Relaxed structures from a DFT study of Mn on Ga's site at the threading screw (c-type) dislocation in GaN (P63mc)

They can include metastable forms and reference structures, such as a clean host or a free molecule. Learned potentials proposed many of the starting structures, and made any amorphous part.

The defect in the dipole's cell (Ga335MnN336, charge +1, net moment 3 μB), relaxed in r2SCAN:
672
Lattice="17.5781 -19.2567 2.5678 20.6375 19.2567 -2.5087 0 0 10.3674" pbc="T T T"
N 15.376 13.298 -1.379
N 16.966 10.534 -1.334
N 23.311 10.564 -1.308
N 24.891 13.332 -1.297
N 20.137 10.553 -1.243
N 18.539 13.315 -1.184
N 21.716 13.327 -1.162
N 23.284 16.096 -0.993
Ga 13.752 8.691 -0.912
Ga 26.522 8.734 -0.897
N 20.105 16.087 -0.946
Ga 15.347 11.446 -0.791
Ga 15.349 5.944 -0.658
Ga 24.927 5.99 -0.687
Ga 16.943 8.699 -0.682
Ga 23.33 8.73 -0.673
Ga 24.923 11.481 -0.738
Ga 20.137 8.717 -0.6
Ga 18.535 11.459 -0.616
Ga 21.729 11.472 -0.599
Ga 16.931 14.207 -0.563
Ga 18.546 5.96 -0.511
Ga 21.738 5.977 -0.517
Ga 20.123 14.214 -0.458
Ga 23.317 14.225 -0.513
Ga 23.341 3.242 -0.35
N 4.243 3.239 -0.252
Ga 16.961 3.209 -0.329
Ga 20.155 3.221 -0.281
Ga 18.51 16.957 -0.236
Ga 21.697 16.967 -0.226
Ga 12.201 0.46 0.017
Ga 15.394 0.465 -0.011
Ga 18.586 0.469 0.002
Ga 21.775 0.481 0.011
Ga 24.947 0.517 -0.013
N 32.795 3.21 -0.001
N 7.494 3.227 0.057
N 9.264 0.387 0.232
Ga 2.627 2.288 0.229
Ga 23.399 -2.266 0.397
Ga 5.825 2.285 0.351
Ga 34.448 2.262 0.384
N 28.269 -3.192 0.52
Ga 13.829 -2.282 0.478
N 9.053 5.946 0.503
N 31.223 5.963 0.465
N 29.56 3.202 0.621
Ga 26.594 -2.279 0.674
Ga 31.241 2.27 0.663
N 10.621 8.699 0.701
N 29.655 8.734 0.725
Ga 24.984 -5.023 0.799
N 8.946 -3.142 0.77
N 10.741 3.21 0.806
Ga 32.869 5.025 0.844
N 7.427 -5.921 0.912
Ga 12.244 -5.019 0.902
Ga 10.634 -2.242 0.932
Ga 9.051 2.383 0.87
Ga 7.393 5.028 0.872
N 28.063 5.969 0.915
N 12.224 5.94 0.973
N 13.794 8.693 1.044
Ga 10.65 -7.764 1.133
Ga 26.567 -7.794 1.092
N 26.485 8.735 1.058
Ga 28.154 -5.027 1.217
N 31.378 -3.176 1.173
Ga 8.985 7.772 1.153
N 15.389 11.44 1.162
N 24.897 11.499 1.217
N 5.808 -3.161 1.31
N 26.497 3.181 1.327
Ga 29.704 5.027 1.299
N 15.376 5.917 1.299
N 24.905 5.958 1.267
N 16.966 8.686 1.273
N 23.314 8.723 1.281
N 18.551 11.466 1.338
Ga 9.062 -4.98 1.356
N 13.805 3.134 1.436
Ga 10.584 5.019 1.391
N 18.557 5.931 1.444
N 21.736 5.947 1.438
N 20.14 8.707 1.354
N 21.723 11.483 1.354
N 16.969 14.227 1.391
N 23.303 14.255 1.442
Ga 7.476 -7.765 1.49
Ga 29.74 -7.805 1.459
N 34.507 -3.168 1.529
Ga 12.165 7.78 1.54
Ga 28.115 7.812 1.533
N 20.131 14.239 1.495
Ga 29.736 -2.264 1.585
N 16.98 3.163 1.628
N 23.342 3.18 1.606
Ga 31.329 -5.05 1.705
N 7.16 -0.368 1.659
N 28.25 0.287 1.672
N 20.163 3.176 1.675
Ga 13.758 10.528 1.656
Ga 26.521 10.572 1.707
N 18.536 16.996 1.718
N 21.704 17.004 1.729
Ga 5.873 -5.027 1.778
N 4.157 -0.388 1.802
Ga 26.53 5.069 1.803
Ga 15.349 7.777 1.841
Ga 24.93 7.817 1.839
Ga 7.393 -2.25 1.883
N 1.011 -0.407 1.852
N 32.853 -0.378 1.875
N 36.049 -0.409 1.923
N 15.421 0.393 1.945
N 25.001 0.402 1.945
Ga 28.111 2.298 1.851
Ga 13.755 5.023 1.868
Ga 16.951 10.524 1.896
Ga 23.332 10.564 1.921
Ga 15.368 13.25 1.854
Ga 24.925 13.323 1.931
N 29.546 -0.317 2.004
N 12.255 0.288 1.972
N 18.601 0.416 1.958
N 21.794 0.421 1.968
Ga 18.546 7.789 1.996
Ga 21.739 7.806 1.996
Ga 20.139 10.548 1.987
Ga 18.54 13.287 2.045
Ga 12.232 2.217 2.051
Ga 16.954 5.039 2.095
Ga 23.34 5.061 2.076
Ga 21.73 13.305 2.067
N 18.601 -16.024 2.248
Ga 4.244 -2.277 2.183
Ga 32.898 -2.3 2.172
N 2.613 2.352 2.185
Ga 20.149 5.05 2.158
Ga 23.317 16.06 2.233
N 15.383 -16.033 2.303
N 17.023 -2.337 2.276
N 20.217 -2.327 2.263
Ga 8.804 0.342 2.307
Ga 15.385 2.286 2.314
Ga 24.937 2.31 2.273
N 34.433 2.341 2.343
N 5.802 2.381 2.3
Ga 20.122 16.043 2.282
N 13.84 -2.361 2.429
N 23.422 -2.326 2.354
Ga 18.569 2.298 2.394
Ga 21.756 2.307 2.392
N 16.996 -13.291 2.499
N 20.209 -13.286 2.508
N 18.617 -5.071 2.484
N 21.816 -5.064 2.539
N 13.785 -13.292 2.647
N 18.607 -10.55 2.604
N 17.011 -7.813 2.627
N 20.214 -7.808 2.617
N 15.421 -5.08 2.58
N 26.65 -2.365 2.635
Ga 2.594 0.463 2.586
Ga 5.713 0.474 2.581
N 31.222 2.418 2.642
N 23.424 -13.292 2.691
N 15.401 -10.553 2.679
N 21.815 -10.548 2.685
Ga 13.85 -0.46 2.749
Ga 17.012 -0.454 2.697
Ga 20.191 -0.446 2.701
Ga 23.377 -0.436 2.734
Ga 34.472 0.442 2.691
Ga 31.363 0.541 2.697
Ga 37.646 0.454 2.666
Ga 17.007 -16.974 2.8
N 13.812 -7.815 2.789
N 23.415 -7.804 2.761
N 25.011 -5.058 2.754
Ga 26.557 -0.461 2.778
N 8.964 2.269 2.826
N 7.422 5.059 2.826
N 32.844 5.078 2.799
N 25.017 -10.555 2.92
N 12.197 -10.538 2.902
N 12.232 -5.09 2.854
N 10.679 -2.421 2.892
N 26.603 -7.804 3.048
Ga 18.619 -3.202 2.978
Ga 21.803 -3.193 3.02
Ga 4.2 3.212 2.974
Ga 15.414 -14.227 3.121
Ga 18.604 -14.222 3.057
Ga 21.791 -14.222 3.145
N 10.609 -7.769 3.09
Ga 15.446 -3.21 3.063
Ga 10.718 -0.534 3.103
N 9.032 7.764 3.111
Ga 17.014 -11.472 3.233
Ga 20.2 -11.468 3.238
Ga 17.028 -5.961 3.201
Ga 20.208 -5.954 3.184
N 28.201 -5.072 3.173
Ga 24.992 -3.184 3.213
Ga 32.876 3.203 3.222
Ga 15.43 -8.719 3.337
Ga 18.613 -8.714 3.255
Ga 21.796 -8.711 3.325
Ga 23.388 -5.95 3.32
N 9.008 -4.989 3.317
Ga 7.377 3.177 3.269
N 29.632 5.032 3.258
Ga 13.826 -11.468 3.381
Ga 23.383 -11.472 3.404
N 7.431 -7.751 3.447
N 29.786 -7.805 3.416
Ga 13.853 -5.972 3.378
Ga 12.303 -3.239 3.359
N 10.629 4.969 3.353
Ga 24.973 -8.719 3.545
N 29.919 -2.498 3.518
N 12.205 7.75 3.499
N 28.068 7.798 3.49
Ga 12.238 -8.701 3.563
Ga 26.553 -5.965 3.625
N 13.789 10.528 3.611
Ga 10.649 -11.462 3.671
Ga 10.655 -5.93 3.719
N 31.411 -5.089 3.656
N 5.841 -4.978 3.736
Ga 8.98 5.921 3.727
Ga 31.29 5.952 3.688
N 26.486 10.568 3.663
Ga 28.182 -3.254 3.753
N 7.426 -2.17 3.842
N 27.969 2.232 3.778
N 13.799 4.984 3.825
N 26.466 5.04 3.756
N 15.378 7.763 3.797
N 24.897 7.804 3.793
N 15.368 13.307 3.807
Ga 9.063 -8.689 3.892
Ga 28.15 -8.723 3.879
Ga 29.642 3.216 3.863
N 18.554 7.78 3.949
N 21.726 7.796 3.949
Ga 10.572 8.692 3.928
N 16.962 10.538 3.85
N 20.135 10.555 3.941
N 23.31 10.565 3.875
N 24.891 13.332 3.887
Ga 9.078 -3.162 3.974
N 12.245 2.176 3.996
Ga 10.567 3.134 3.998
N 16.971 5.011 4.05
N 23.31 5.038 4.029
Ga 29.702 8.726 3.953
N 18.536 13.318 4
N 21.714 13.327 4.022
Ga 29.749 -5.983 4.054
Ga 7.476 -5.925 4.139
N 32.97 -2.27 4.121
N 4.248 -2.231 4.139
Ga 29.733 -0.717 4.134
N 20.144 5.027 4.112
Ga 28.107 5.98 4.146
N 24.875 2.275 4.222
Ga 12.156 5.927 4.2
N 20.103 16.088 4.239
N 23.283 16.096 4.19
N 15.388 2.246 4.268
N 18.566 2.264 4.348
N 21.734 2.274 4.345
Ga 13.75 8.694 4.272
Ga 26.52 8.735 4.287
Ga 31.385 -3.316 4.433
Ga 15.342 11.452 4.393
Ga 24.922 11.481 4.446
Ga 5.892 -3.172 4.535
N 2.636 0.502 4.539
N 5.844 0.535 4.513
Ga 26.499 3.256 4.543
Ga 15.347 5.946 4.525
Ga 24.922 5.992 4.497
Ga 16.941 8.702 4.502
Ga 23.328 8.731 4.511
N 34.479 0.48 4.645
N 37.66 0.491 4.621
Ga 20.135 8.719 4.584
Ga 18.533 11.461 4.568
Ga 21.728 11.473 4.584
Ga 16.927 14.21 4.622
N 13.781 -0.508 4.705
N 16.985 -0.49 4.652
N 20.168 -0.482 4.656
N 23.324 -0.477 4.688
N 26.396 -0.482 4.725
N 31.293 0.401 4.653
Ga 13.746 3.197 4.658
Ga 18.543 5.963 4.673
Ga 21.734 5.98 4.667
Ga 20.121 14.215 4.726
Ga 23.316 14.225 4.671
N 16.997 -16.917 4.757
Ga 34.518 -3.232 4.756
Ga 23.326 3.246 4.833
N 18.605 -3.226 4.933
Ga 7.504 -0.401 4.897
Ga 28.007 0.499 4.902
N 4.245 3.24 4.931
Ga 16.957 3.211 4.855
Ga 20.146 3.225 4.903
Ga 18.506 16.958 4.949
N 18.6 -14.175 5.011
N 15.397 -3.231 5.02
N 21.81 -3.223 4.976
Ga 4.253 -0.448 5.036
Ga 21.696 16.967 4.958
N 15.4 -14.182 5.076
N 21.799 -14.167 5.099
N 20.216 -5.964 5.138
Ga 1.05 -0.46 5.081
Ga 32.887 -0.508 5.091
N 10.465 -0.405 5.084
N 17.004 -11.443 5.187
N 20.208 -11.439 5.192
N 18.611 -8.703 5.208
N 17.008 -5.966 5.156
N 25.016 -3.22 5.17
Ga 36.078 -0.474 5.15
Ga 12.2 0.461 5.201
Ga 15.389 0.466 5.173
Ga 18.573 0.47 5.187
Ga 21.741 0.484 5.198
Ga 24.878 0.52 5.185
N 7.495 3.228 5.241
N 32.808 3.212 5.181
N 13.802 -11.442 5.336
N 15.405 -8.704 5.291
N 21.816 -8.705 5.28
N 13.797 -5.961 5.335
N 23.422 -5.965 5.277
N 12.168 -3.204 5.323
N 23.411 -11.45 5.358
N 9.263 0.387 5.415
Ga 2.63 2.288 5.413
Ga 15.413 -16.059 5.529
Ga 18.598 -16.05 5.476
N 12.198 -8.699 5.519
N 25.016 -8.72 5.502
Ga 17.01 -2.284 5.505
Ga 20.196 -2.279 5.491
Ga 5.826 2.286 5.535
N 10.606 -11.461 5.628
N 26.617 -5.96 5.583
Ga 23.378 -2.265 5.576
Ga 34.459 2.261 5.566
N 31.232 5.969 5.646
Ga 17.01 -13.302 5.728
Ga 20.193 -13.297 5.737
N 10.59 -5.931 5.679
Ga 18.612 -5.035 5.714
N 28.233 -3.168 5.71
Ga 13.827 -2.282 5.662
N 9.053 5.947 5.687
Ga 18.607 -10.545 5.834
N 9.019 -8.696 5.849
N 28.197 -8.73 5.837
Ga 20.204 -7.789 5.848
Ga 15.427 -5.037 5.811
Ga 21.797 -5.031 5.769
Ga 26.545 -2.239 5.83
Ga 31.261 2.251 5.827
N 29.588 3.217 5.807
Ga 13.832 -13.298 5.874
Ga 23.376 -13.305 5.917
Ga 15.424 -10.545 5.908
Ga 21.793 -10.545 5.914
Ga 17.019 -7.791 5.858
N 10.621 8.702 5.885
N 29.656 8.734 5.909
Ga 13.833 -7.788 6.019
Ga 23.389 -7.791 5.99
N 29.785 -5.954 6.01
Ga 24.975 -5.024 5.984
N 8.946 -3.143 5.954
N 10.741 3.211 5.99
Ga 32.873 5.025 6.026
Ga 24.978 -10.559 6.148
Ga 12.238 -10.54 6.129
N 7.427 -5.921 6.096
Ga 12.243 -5.02 6.086
Ga 10.633 -2.242 6.117
Ga 9.051 2.383 6.054
Ga 7.394 5.029 6.056
N 28.068 5.97 6.1
N 12.224 5.942 6.156
N 13.793 8.697 6.227
N 26.486 8.735 6.242
Ga 10.65 -7.765 6.317
Ga 26.565 -7.792 6.275
Ga 8.986 7.774 6.337
N 15.384 11.449 6.346
Ga 28.143 -5.012 6.392
N 31.346 -3.153 6.372
N 24.896 11.5 6.401
Ga 9.061 -4.98 6.54
N 5.808 -3.161 6.494
N 26.496 3.186 6.494
Ga 29.718 5.038 6.479
N 15.376 5.919 6.482
N 24.906 5.96 6.452
N 16.964 8.69 6.457
N 20.138 8.709 6.538
N 23.314 8.724 6.465
N 18.548 11.47 6.522
N 21.721 11.484 6.538
Ga 29.736 -7.798 6.642
N 13.805 3.135 6.62
Ga 10.584 5.02 6.575
N 18.556 5.933 6.628
N 21.734 5.949 6.621
N 16.963 14.234 6.575
N 23.302 14.256 6.626
Ga 7.476 -7.765 6.674
N 34.5 -3.165 6.714
Ga 12.165 7.782 6.724
Ga 28.116 7.813 6.717
N 20.128 14.241 6.679
Ga 29.702 -2.204 6.76
N 7.16 -0.368 6.843
N 16.979 3.164 6.812
N 23.342 3.185 6.791
Ga 13.756 10.532 6.839
Ga 31.315 -5.039 6.888
N 28.225 0.393 6.869
N 20.163 3.178 6.86
Ga 26.521 10.572 6.891
N 18.527 16.998 6.902
N 21.7 17.004 6.913
Ga 5.872 -5.027 6.962
N 1.012 -0.407 7.037
N 4.157 -0.388 6.986
Ga 28.143 2.338 6.968
Ga 26.532 5.067 6.98
Ga 15.349 7.779 7.025
Ga 24.931 7.818 7.022
Ga 15.359 13.262 7.035
Ga 7.393 -2.25 7.067
N 32.856 -0.371 7.064
N 36.05 -0.409 7.109
N 15.421 0.393 7.13
N 18.6 0.417 7.144
Ga 13.755 5.024 7.051
Ga 16.948 10.529 7.08
Ga 23.331 10.565 7.105
Ga 24.924 13.323 7.114
N 12.254 0.288 7.156
N 21.79 0.425 7.157
N 24.996 0.421 7.153
Ga 12.233 2.217 7.235
Ga 18.545 7.791 7.18
Ga 21.738 7.808 7.18
Ga 20.137 10.55 7.171
Ga 18.535 13.291 7.229
N 29.482 -0.266 7.273
Ga 16.953 5.04 7.279
Ga 20.149 5.051 7.343
Ga 23.34 5.064 7.259
Ga 21.727 13.306 7.251
N 18.605 -16.023 7.432
Ga 4.243 -2.277 7.367
N 20.215 -2.325 7.447
Ga 32.889 -2.292 7.353
N 2.615 2.352 7.369
Ga 23.314 16.061 7.417
N 15.391 -16.03 7.486
N 17.022 -2.337 7.46
N 23.416 -2.318 7.535
Ga 8.804 0.342 7.49
Ga 15.386 2.286 7.498
Ga 24.948 2.326 7.455
N 34.44 2.342 7.526
N 5.802 2.381 7.484
Ga 20.116 16.046 7.466
N 13.839 -2.361 7.613
Ga 18.57 2.299 7.578
Ga 21.758 2.31 7.576
N 16.998 -13.29 7.682
N 20.21 -13.285 7.692
N 18.617 -5.07 7.668
N 21.816 -5.061 7.723
N 13.788 -13.291 7.831
N 18.608 -10.549 7.787
N 17.012 -7.812 7.811
N 20.215 -7.806 7.801
N 15.421 -5.08 7.764
N 26.638 -2.296 7.816
Ga 2.595 0.463 7.77
Ga 5.713 0.474 7.765
N 31.24 2.417 7.816
N 23.425 -13.291 7.875
N 15.402 -10.552 7.862
N 21.816 -10.546 7.869
N 23.417 -7.798 7.946
N 25.014 -5.04 7.94
Ga 13.849 -0.459 7.933
Ga 17.012 -0.453 7.881
Ga 20.192 -0.445 7.886
Ga 23.385 -0.429 7.914
Ga 26.626 -0.377 7.925
Ga 34.471 0.443 7.877
Ga 31.352 0.542 7.876
Ga 37.646 0.454 7.851
Ga 17.013 -16.974 7.983
N 13.813 -7.814 7.973
N 12.232 -5.089 8.038
N 8.965 2.269 8.01
N 7.422 5.059 8.01
N 32.848 5.079 7.982
N 25.017 -10.552 8.104
N 12.2 -10.535 8.085
N 10.679 -2.421 8.076
Ga 18.606 -14.221 8.24
N 26.603 -7.798 8.231
Ga 15.446 -3.209 8.247
Ga 18.618 -3.201 8.161
Ga 21.804 -3.189 8.203
Ga 4.2 3.212 8.157
Ga 15.417 -14.226 8.305
Ga 21.792 -14.222 8.329
N 10.609 -7.768 8.274
Ga 10.718 -0.534 8.286
N 9.032 7.764 8.295
Ga 17.016 -11.471 8.417
Ga 20.202 -11.466 8.422
Ga 18.614 -8.713 8.439
Ga 17.029 -5.96 8.385
Ga 20.209 -5.952 8.368
N 28.196 -5.058 8.35
Ga 24.998 -3.158 8.385
Ga 32.884 3.205 8.403
N 29.643 5.04 8.44
Ga 15.43 -8.718 8.521
Ga 21.798 -8.708 8.509
Ga 23.391 -5.942 8.502
N 9.008 -4.989 8.501
Ga 12.303 -3.238 8.543
Ga 7.377 3.177 8.453
N 10.629 4.969 8.537
Ga 13.828 -11.467 8.564
Ga 23.384 -11.471 8.587
N 7.431 -7.751 8.631
N 29.784 -7.797 8.599
Ga 13.854 -5.972 8.562
Ga 12.239 -8.7 8.746
Ga 24.974 -8.716 8.729
N 29.879 -2.427 8.73
N 12.206 7.749 8.682
N 28.07 7.799 8.673
Ga 26.553 -5.958 8.806
N 31.397 -5.066 8.837
N 13.792 10.524 8.795
N 26.486 10.568 8.847
Ga 10.652 -11.458 8.854
Ga 10.654 -5.929 8.903
N 5.84 -4.977 8.92
Ga 28.162 -3.242 8.921
N 28.003 2.253 8.909
N 26.474 5.04 8.937
Ga 8.98 5.92 8.911
Ga 31.296 5.957 8.874
N 7.425 -2.17 9.026
Ga 29.67 3.219 9.023
N 13.801 4.983 9.009
N 15.38 7.761 8.981
N 24.899 7.802 8.977
Ga 9.063 -8.688 9.076
Ga 28.149 -8.72 9.063
N 18.556 7.778 9.133
N 21.728 7.793 9.133
Ga 10.573 8.691 9.112
Ga 29.704 8.728 9.136
Ga 29.743 -5.975 9.238
Ga 9.077 -3.162 9.158
N 12.247 2.175 9.18
Ga 10.568 3.134 9.182
N 16.974 5.009 9.234
N 23.316 5.035 9.213
Ga 7.475 -5.925 9.323
N 32.956 -2.256 9.301
N 4.246 -2.231 9.323
Ga 29.634 -0.639 9.297
N 20.149 5.024 9.296
Ga 28.114 5.981 9.327
N 24.906 2.28 9.411
Ga 12.157 5.926 9.384
N 15.392 2.245 9.452
N 18.572 2.263 9.532
N 21.749 2.271 9.529
Ga 31.365 -3.291 9.607
Ga 5.891 -3.172 9.718
N 2.631 0.501 9.724
N 5.842 0.535 9.697
Ga 26.53 3.264 9.729
N 16.994 -0.489 9.837
N 20.191 -0.48 9.841
N 31.204 0.409 9.846
N 34.442 0.48 9.832
N 37.647 0.491 9.805
Ga 13.749 3.196 9.842
N 17 -16.917 9.94
Ga 34.505 -3.223 9.939
N 13.785 -0.508 9.889
N 23.385 -0.476 9.87
N 26.588 -0.453 9.932
N 18.612 -3.224 10.117
Ga 7.503 -0.401 10.081
N 18.602 -14.175 10.195
N 15.4 -3.23 10.204
N 21.825 -3.217 10.161
Ga 4.25 -0.447 10.219
Mn 27.947 0.745 10.195
N 15.402 -14.181 10.26
N 21.8 -14.167 10.283
N 17.011 -5.965 10.339
N 20.22 -5.961 10.322
Ga 1.042 -0.459 10.264
Ga 32.837 -0.503 10.275
Ga 36.058 -0.472 10.332
N 10.466 -0.405 10.268
N 17.006 -11.442 10.371
N 20.209 -11.437 10.375
N 18.613 -8.702 10.392
N 25.046 -3.205 10.35
N 13.804 -11.441 10.519
N 23.411 -11.45 10.542
N 15.406 -8.703 10.475
N 21.819 -8.703 10.463
N 13.799 -5.96 10.519
N 23.429 -5.959 10.459
N 12.17 -3.203 10.506
Ga 15.417 -16.058 10.713
Ga 18.599 -16.05 10.66
N 12.199 -8.698 10.703
N 25.018 -8.719 10.685
Ga 17.014 -2.283 10.689
Ga 20.205 -2.278 10.675
N 10.609 -11.458 10.812
N 26.625 -5.961 10.766
Ga 17.012 -13.301 10.911
Ga 20.194 -13.296 10.921
N 10.591 -5.931 10.862
Ga 18.615 -5.034 10.898
Ga 18.608 -10.544 11.018
N 9.02 -8.695 11.032
N 28.199 -8.732 11.02
Ga 17.02 -7.79 11.041
Ga 20.206 -7.787 11.031
Ga 15.429 -5.036 10.994
Ga 21.802 -5.029 10.952
Ga 13.835 -13.297 11.057
Ga 23.377 -13.304 11.101
Ga 15.425 -10.544 11.092
Ga 21.794 -10.544 11.097
Ga 13.834 -7.787 11.203
Ga 23.392 -7.789 11.174
N 29.795 -5.964 11.195
Ga 24.979 -10.559 11.332
Ga 12.24 -10.538 11.313
